Relaxed surfaces of SrSn2Bi (R-3m)

Miller indices refer to the conventional cell with roughly a = 4.7 Å, c = 43.2 Å. A slab's termination, or an adsorbate's site, needn't be the most stable one. Unless it was free, the lattice is the bulk crystal's, which may come from another functional.

A (0001) slab (2 Bi, 4 Sn and 2 Sr atoms), relaxed in r2SCAN+rVV10:
8
Lattice="4.5747 0 0 -2.2874 3.9618 0 0 0 28.0563" pbc="T T F"
Sn 0 0 7.679
Bi 2.287 1.321 9.2
Sr 0 2.641 11.323
Sn 0 0 13.414
Sn 2.287 1.321 14.642
Sr 0 2.641 16.733
Bi 0 0 18.857
Sn 2.287 1.321 20.378

A (0 1 -1 11) slab (8 Bi, 16 Sn and 8 Sr atoms), relaxed in r2SCAN+rVV10:
32
Lattice="4.5747 0 0 2.2874 20.6501 0 0 0 26.1805" pbc="T T F"
Sn 4.575 6.344 7.687
Bi 2.287 8.287 7.702
Sr 4.575 10.604 8.464
Sn 4.575 14.622 8.629
Sn 2.287 13.027 9.143
Sr 2.287 16.873 9.521
Bi 4.575 19.404 9.856
Sn 4.575 0.628 10.427
Sn 2.287 3.225 10.358
Bi 4.575 5.203 10.602
Sr 2.287 7.664 11.009
Sn 4.575 10.041 11.762
Sn 2.287 11.788 11.796
Sr 4.575 14.154 12.157
Sn 4.575 18.57 12.763
Bi 2.287 16.593 12.895
Bi 2.287 2.411 13.285
Sn 4.575 0.434 13.417
Sr 4.575 4.85 14.024
Sn 2.287 7.216 14.384
Sn 4.575 8.963 14.419
Sr 2.287 11.341 15.171
Bi 4.575 13.801 15.579
Sn 2.287 15.779 15.822
Sn 4.575 18.376 15.754
Bi 2.287 20.251 16.324
Sr 2.287 2.131 16.659
Sn 2.287 5.977 17.037
Sn 4.575 4.382 17.552
Sr 4.575 8.4 17.716
Bi 2.287 10.718 18.479
Sn 4.575 12.661 18.493
